Relaxed structures from a DFT study of these cases:
- the reaction Hf(NMe2)4 → Hf(NMe2)3* + NMe2* (Hf(NMe2)4 = tetrakis(dimethylamido)hafnium) at a full inhibitor layer of bis(dimethylamino)dimethylsilane (bound by SiMe2(NMe2)2 → SiC4H12N* + C2H6N*; 1.3 per nm²) on bare W(110)
- tetrakis(dimethylamido)hafnium adsorbed on a full inhibitor layer of bis(dimethylamino)dimethylsilane (bound by SiMe2(NMe2)2 → SiC4H12N* + C2H6N*; 1.3 per nm²), less one molecule per cell, on bare W(110)
- the reaction [C4H12NSi]* + Hf(NMe2)4 → NMe2* + [C4H12NSi]Hf(NMe2)3* (Hf(NMe2)4 = tetrakis(dimethylamido)hafnium) at a full inhibitor layer of bis(dimethylamino)dimethylsilane (bound by SiMe2(NMe2)2 → SiC4H12N* + C2H6N*; 1.3 per nm²) on bare W(110)
- the reaction Hf(NMe2)4 → C8H23HfN4* + H* (by C-H scission; Hf(NMe2)4 = tetrakis(dimethylamido)hafnium) at a full inhibitor layer of bis(dimethylamino)dimethylsilane (bound by SiMe2(NMe2)2 → SiC4H12N* + C2H6N*; 1.3 per nm²), less one molecule per cell, on bare W(110)
- the reaction Hf(NMe2)4 → C8H23HfN4* + H* (by C-H scission; Hf(NMe2)4 = tetrakis(dimethylamido)hafnium) at a full inhibitor layer of bis(dimethylamino)dimethylsilane (bound by SiMe2(NMe2)2 → SiC4H12N* + C2H6N*; 1.3 per nm²) on bare W(110)
- tetrakis(dimethylamido)hafnium adsorbed on a full inhibitor layer of bis(dimethylamino)dimethylsilane (bound by SiMe2(NMe2)2 → SiC4H12N* + C2H6N*; 1.3 per nm²) on bare W(110)

They can include metastable forms and reference structures, such as a clean host or a free molecule. Learned potentials proposed many of the starting structures, and made any amorphous part.

A slab (C20H60HfN8Si2W84), relaxed in r2SCAN+rVV10 with the first 42 atoms held:
175
Lattice="12.9382 0 0 -5.9863 11.47 0 0 0 30" pbc="T T F"
W 3.862 0.273 6
W 11.586 0.819 6
W 6.373 1.365 6
W 1.159 1.912 6
W 8.883 2.458 6
W 3.669 3.004 6
W -1.545 3.55 6
W 6.179 4.096 6
W 0.965 4.643 6
W 8.69 5.189 6
W 3.476 5.735 6
W -1.738 6.281 6
W 5.986 6.827 6
W 0.772 7.374 6
W 8.497 7.92 6
W 3.283 8.466 6
W -1.931 9.012 6
W 5.793 9.558 6
W 0.579 10.104 6
W -4.635 10.651 6
W 3.09 11.197 6
W 0 0 8.235
W 7.724 0.546 8.235
W 2.51 1.092 8.235
W 10.235 1.639 8.235
W 5.021 2.185 8.235
W -0.193 2.731 8.235
W 7.531 3.277 8.235
W 2.317 3.823 8.235
W 10.042 4.37 8.235
W 4.828 4.916 8.235
W -0.386 5.462 8.235
W 7.338 6.008 8.235
W 2.124 6.554 8.235
W -3.09 7.101 8.235
W 4.635 7.647 8.235
W -0.579 8.193 8.235
W 7.145 8.739 8.235
W 1.931 9.285 8.235
W -3.283 9.832 8.235
W 4.441 10.378 8.235
W -0.772 10.924 8.235
W -1.539 3.547 10.446
W 3.851 0.263 10.487
W 11.574 0.801 10.474
W 6.379 1.365 10.483
W 1.166 1.923 10.472
W 8.882 2.442 10.463
W 3.661 2.978 10.478
W 6.189 4.101 10.467
W 0.983 4.652 10.478
W 8.695 5.206 10.502
W 3.473 5.732 10.469
W -1.743 6.284 10.454
W 5.992 6.835 10.458
W 0.78 7.389 10.463
W 8.496 7.915 10.497
W 3.285 8.47 10.482
W -1.943 8.987 10.468
W 5.794 9.556 10.466
W 0.571 10.121 10.472
W -4.639 10.669 10.476
W 3.079 11.187 10.486
W 0.017 0.006 12.594
W 10.258 1.638 12.58
W 5.022 2.204 12.603
W -0.188 2.734 12.603
W 10.093 4.366 12.587
W 4.829 4.923 12.554
W -0.422 5.478 12.556
W 4.64 7.621 12.604
W -0.583 8.183 12.587
W 7.133 8.725 12.606
W -0.755 10.91 12.614
W 7.737 0.575 12.73
W 7.515 3.281 12.672
W 2.258 3.872 12.701
W 7.367 5.977 12.729
W 2.131 6.58 12.73
W 1.94 9.261 12.673
W -3.319 9.862 12.691
W 2.522 1.122 12.798
W 4.47 10.374 12.773
W -3.099 7.138 12.904
N 7.605 4.473 14.496
N 2.015 5.311 14.554
H 7.656 1.472 14.743
H 9.755 4.614 14.722
H -0.15 5.13 14.709
Si 2.591 10.427 14.848
H 4.992 1.579 14.93
N -3.251 7.197 14.911
N 2.904 1.222 15.027
H 5.562 4.322 14.96
Si -2.911 10.828 15.012
H 4.023 5.645 15.127
N 4.431 10.474 15.059
H -0.346 10.76 15.1
H 10.678 1.1 15.237
H 3.974 3.003 15.267
C 8.837 4.326 15.274
C 0.784 5.269 15.289
H 7.665 6.691 15.348
H -1.201 7.251 15.325
H 4.533 8.375 15.313
H 8.024 8.408 15.351
C 7.942 0.661 15.462
C 4.097 1.939 15.469
H 1.608 2.782 15.463
C 6.524 4.312 15.474
H 6.06 9.235 15.538
H 12.108 0.128 15.565
H 0.867 1.196 15.557
H 8.951 3.296 15.628
C 3.038 5.47 15.572
C 8.428 7.425 15.617
C 11.022 0.171 15.7
C 4.984 9.282 15.724
C 1.774 1.75 15.788
C -2.144 7.008 15.823
C -1.195 10.532 15.76
H 0.722 4.347 15.932
H 0.632 6.207 15.891
H -1.139 9.458 15.947
H 6.611 3.352 16.008
H 7.054 0.488 16.072
H 8.712 1.121 16.086
H 8.84 4.995 16.147
H 3.104 4.565 16.217
H 6.545 5.121 16.222
H -2.066 5.968 16.194
H 2.841 6.368 16.208
H 2.446 8.349 16.266
H 0.964 9.304 16.321
C 2.051 9.362 16.327
H 4.287 1.786 16.543
H -5.003 10.431 16.483
C -3.917 10.413 16.588
H 8.567 7.389 16.707
H -2.25 7.658 16.704
H -1.035 11.058 16.71
H 10.798 0.188 16.78
H 4.801 9.32 16.808
H 1.97 1.719 16.869
H -3.632 9.423 16.942
H -0.111 2.685 17.087
H 11.169 3.291 17.059
H 2.377 9.818 17.271
H -3.632 11.123 17.374
C -0.896 3.124 17.706
Hf 1.325 5.16 17.886
H -0.423 7.42 17.974
H 4.704 3.692 18.089
H 4.18 5.377 18.184
N -0.458 4.364 18.337
H 0.611 8.77 18.434
H -1.172 2.376 18.462
H -2.4 5.147 18.626
N 2.698 3.965 18.726
C 4.086 4.395 18.664
C 0.265 7.781 18.746
H 3.158 1.913 18.929
N 1.38 6.862 18.927
C -1.499 4.89 19.201
H 1.514 2.376 19.411
C 2.557 2.697 19.412
H 2.778 8.312 19.545
H 4.519 4.485 19.669
H -1.157 5.779 19.727
H -0.309 7.89 19.677
C 2.34 7.365 19.888
H -1.788 4.142 19.951
H 3.145 6.647 20.043
H 2.892 2.772 20.455
H 1.861 7.552 20.858

A slab (C14H42HfN6SiW84), relaxed in r2SCAN+rVV10 with the first 42 atoms held:
148
Lattice="12.9382 0 0 -5.9863 11.47 0 0 0 27.5" pbc="T T F"
W 3.862 0.273 6
W 11.586 0.819 6
W 6.373 1.365 6
W 1.159 1.912 6
W 8.883 2.458 6
W 3.669 3.004 6
W -1.545 3.55 6
W 6.179 4.096 6
W 0.965 4.643 6
W 8.69 5.189 6
W 3.476 5.735 6
W -1.738 6.281 6
W 5.986 6.827 6
W 0.772 7.374 6
W 8.497 7.92 6
W 3.283 8.466 6
W -1.931 9.012 6
W 5.793 9.558 6
W 0.579 10.104 6
W -4.635 10.651 6
W 3.09 11.197 6
W 0 0 8.235
W 7.724 0.546 8.235
W 2.51 1.092 8.235
W 10.235 1.639 8.235
W 5.021 2.185 8.235
W -0.193 2.731 8.235
W 7.531 3.277 8.235
W 2.317 3.823 8.235
W 10.042 4.37 8.235
W 4.828 4.916 8.235
W -0.386 5.462 8.235
W 7.338 6.008 8.235
W 2.124 6.554 8.235
W -3.09 7.101 8.235
W 4.635 7.647 8.235
W -0.579 8.193 8.235
W 7.145 8.739 8.235
W 1.931 9.285 8.235
W -3.283 9.832 8.235
W 4.441 10.378 8.235
W -0.772 10.924 8.235
W 3.855 0.274 10.47
W 11.596 0.823 10.509
W 6.387 1.369 10.474
W 1.158 1.912 10.466
W 8.883 2.437 10.471
W 3.66 2.979 10.469
W -1.539 3.55 10.474
W 6.184 4.102 10.475
W 0.951 4.625 10.48
W 8.68 5.183 10.474
W 3.475 5.732 10.455
W -1.739 6.284 10.456
W 5.989 6.835 10.47
W 0.775 7.368 10.454
W 8.485 7.917 10.474
W 3.303 8.475 10.467
W -1.935 9.014 10.461
W 5.791 9.568 10.477
W 0.572 10.117 10.456
W -4.629 10.673 10.491
W 3.091 11.195 10.495
W -0.001 0.017 12.641
W 10.242 1.648 12.617
W 5.02 2.192 12.595
W 2.334 3.794 12.625
W 10.052 4.373 12.565
W 4.789 4.91 12.586
W -0.375 5.501 12.613
W 2.118 6.559 12.615
W -3.093 7.092 12.614
W 4.632 7.639 12.605
W -0.593 8.197 12.62
W 7.154 8.726 12.623
W 1.874 9.273 12.601
W -3.286 9.802 12.623
W -0.766 10.911 12.579
W 7.728 0.564 12.735
W 7.497 3.304 12.695
W 7.37 6.006 12.716
W 2.537 1.089 12.825
W -0.186 2.755 12.842
W 4.466 10.381 12.801
N 7.415 4.649 14.458
H 7.719 1.38 14.76
H 5.299 4.505 14.825
H 9.513 4.764 14.79
H 3.904 7.851 14.803
H 0.191 5.33 14.878
Si 2.31 10.223 14.877
N -0.314 3.263 15.016
H -2.933 10.154 14.985
H 4.862 0.229 15.144
N 2.819 0.792 15.057
N 4.127 9.949 15.082
H 10.633 2.566 15.22
H 4.58 1.977 15.267
H -1.521 4.998 15.254
H 2.198 5.815 15.332
H -4.599 10.714 15.283
C 6.261 4.575 15.358
C -0.495 4.657 15.427
C 8.574 4.71 15.357
H 5.531 8.397 15.359
C 4.453 8.564 15.448
C 7.874 0.526 15.473
Hf 1.7 2.608 15.53
C -3.554 10.924 15.503
C 4.185 0.994 15.558
H 11.917 1.416 15.629
C 11.623 2.454 15.702
H 10.507 0.349 15.927
H 5.893 10.704 15.915
H 6.937 0.455 16.032
H 6.32 3.672 15.984
H 8.611 3.824 16.005
H 6.224 5.456 16.014
H 8.549 5.614 15.981
H 8.647 0.905 16.145
H 3.778 5.945 16.095
H 1.629 8.139 16.114
C 4.813 10.788 16.06
C 2.769 5.531 16.223
H 0.411 9.402 16.211
C 1.487 9.21 16.254
N 2.81 4.098 16.387
H -0.269 4.799 16.495
H 4.137 8.343 16.477
H -3.356 10.794 16.576
H 4.214 0.911 16.655
H -1.401 2.732 16.761
H 2.318 6.023 17.102
H 4.568 10.476 17.085
H -5.412 11.386 17.063
H 1.852 9.496 17.249
H 4.712 4.044 17.327
N 1.058 1.94 17.41
C 3.667 3.772 17.517
C 0.5 0.676 17.834
H 3.623 2.709 17.757
H 12.371 0.774 18.1
H 1.168 3.894 18.218
H 3.352 4.321 18.417
C 0.833 2.893 18.486
H 1.01 0.291 18.732
H -0.238 2.954 18.744
H 1.356 2.59 19.407

A slab (C14H42HfN6SiW84), relaxed in r2SCAN+rVV10 with the first 42 atoms held:
148
Lattice="12.9382 0 0 -5.9863 11.47 0 0 0 27.5" pbc="T T F"
W 3.862 0.273 6
W 11.586 0.819 6
W 6.373 1.365 6
W 1.159 1.912 6
W 8.883 2.458 6
W 3.669 3.004 6
W -1.545 3.55 6
W 6.179 4.096 6
W 0.965 4.643 6
W 8.69 5.189 6
W 3.476 5.735 6
W -1.738 6.281 6
W 5.986 6.827 6
W 0.772 7.374 6
W 8.497 7.92 6
W 3.283 8.466 6
W -1.931 9.012 6
W 5.793 9.558 6
W 0.579 10.104 6
W -4.635 10.651 6
W 3.09 11.197 6
W 0 0 8.235
W 7.724 0.546 8.235
W 2.51 1.092 8.235
W 10.235 1.639 8.235
W 5.021 2.185 8.235
W -0.193 2.731 8.235
W 7.531 3.277 8.235
W 2.317 3.823 8.235
W 10.042 4.37 8.235
W 4.828 4.916 8.235
W -0.386 5.462 8.235
W 7.338 6.008 8.235
W 2.124 6.554 8.235
W -3.09 7.101 8.235
W 4.635 7.647 8.235
W -0.579 8.193 8.235
W 7.145 8.739 8.235
W 1.931 9.285 8.235
W -3.283 9.832 8.235
W 4.441 10.378 8.235
W -0.772 10.924 8.235
W 3.472 5.733 10.448
W -1.748 6.295 10.447
W 3.858 0.273 10.473
W 11.595 0.823 10.502
W 6.386 1.369 10.477
W 1.153 1.914 10.463
W 8.882 2.437 10.466
W 3.657 2.979 10.479
W -1.536 3.566 10.485
W 6.185 4.101 10.477
W 0.952 4.623 10.485
W 8.68 5.18 10.478
W 5.993 6.835 10.467
W 0.768 7.361 10.462
W 8.484 7.921 10.472
W 3.303 8.478 10.467
W -1.933 9.013 10.462
W 5.795 9.566 10.467
W 0.577 10.116 10.461
W -4.623 10.675 10.491
W 3.088 11.194 10.487
W 0.004 0.012 12.625
W 10.232 1.655 12.601
W 5.027 2.177 12.604
W 2.337 3.782 12.611
W 10.034 4.361 12.571
W 4.79 4.909 12.588
W 2.146 6.564 12.606
W -3.081 7.107 12.627
W 4.644 7.647 12.595
W -0.564 8.19 12.617
W 7.154 8.72 12.624
W 1.902 9.274 12.621
W -3.276 9.8 12.621
W -0.754 10.911 12.581
W 7.734 0.575 12.74
W 7.495 3.314 12.708
W -0.338 5.479 12.736
W 7.354 6.011 12.714
W 2.541 1.095 12.83
W -0.208 2.713 12.846
W 4.47 10.368 12.789
H -2.134 5.728 13.656
N 7.31 4.677 14.469
H 7.684 1.431 14.748
H 5.153 4.538 14.719
C -0.07 4.688 14.805
Si 2.418 10.307 14.857
N 2.832 0.834 15.046
N -0.348 3.239 14.968
H 9.373 4.806 14.967
H -2.942 10.192 14.957
H 4.867 0.244 15.108
H 0.989 4.877 15.058
N 4.254 10.179 15.057
H 4.606 2.007 15.184
H 10.498 2.941 15.197
H 4.189 8.059 15.154
C 6.096 4.65 15.289
H -4.587 10.768 15.336
H 10.576 0.734 15.369
H 2.656 5.785 15.421
C 7.873 0.58 15.456
C 4.211 1.035 15.509
C 8.399 4.772 15.454
H -0.657 5.271 15.528
H 5.772 8.791 15.519
C -3.531 10.968 15.505
Hf 1.608 2.584 15.578
C 4.691 8.903 15.647
H 5.995 11.191 15.663
C -1.525 2.998 15.802
C 4.908 11.257 15.788
H 6.019 5.566 15.887
H 6.938 0.458 16.009
H 6.103 3.782 15.965
H 8.631 0.983 16.133
H 8.375 3.905 16.13
H 8.305 5.689 16.052
H 1.917 8.183 16.119
C 1.679 9.24 16.24
H 0.591 9.337 16.19
H 11.535 2.073 16.356
C 2.922 5.413 16.415
H -1.644 3.81 16.527
N 2.855 3.966 16.488
H 4.27 0.99 16.607
H 3.941 5.772 16.615
H -3.282 10.833 16.566
H 4.442 8.866 16.716
H 4.665 11.219 16.861
H 2.264 5.892 17.161
H 2.015 9.577 17.228
N 0.893 1.736 17.329
H -5.28 11.103 17.295
H 4.64 3.68 17.605
C 3.554 3.53 17.69
H 0.688 3.798 17.826
H 3.371 2.474 17.899
C 0.577 0.477 17.965
H 12.471 0.462 18.317
C 0.514 2.804 18.252
H -0.551 2.741 18.517
H 3.219 4.1 18.569
H 1.206 0.306 18.854
H 1.088 2.745 19.188
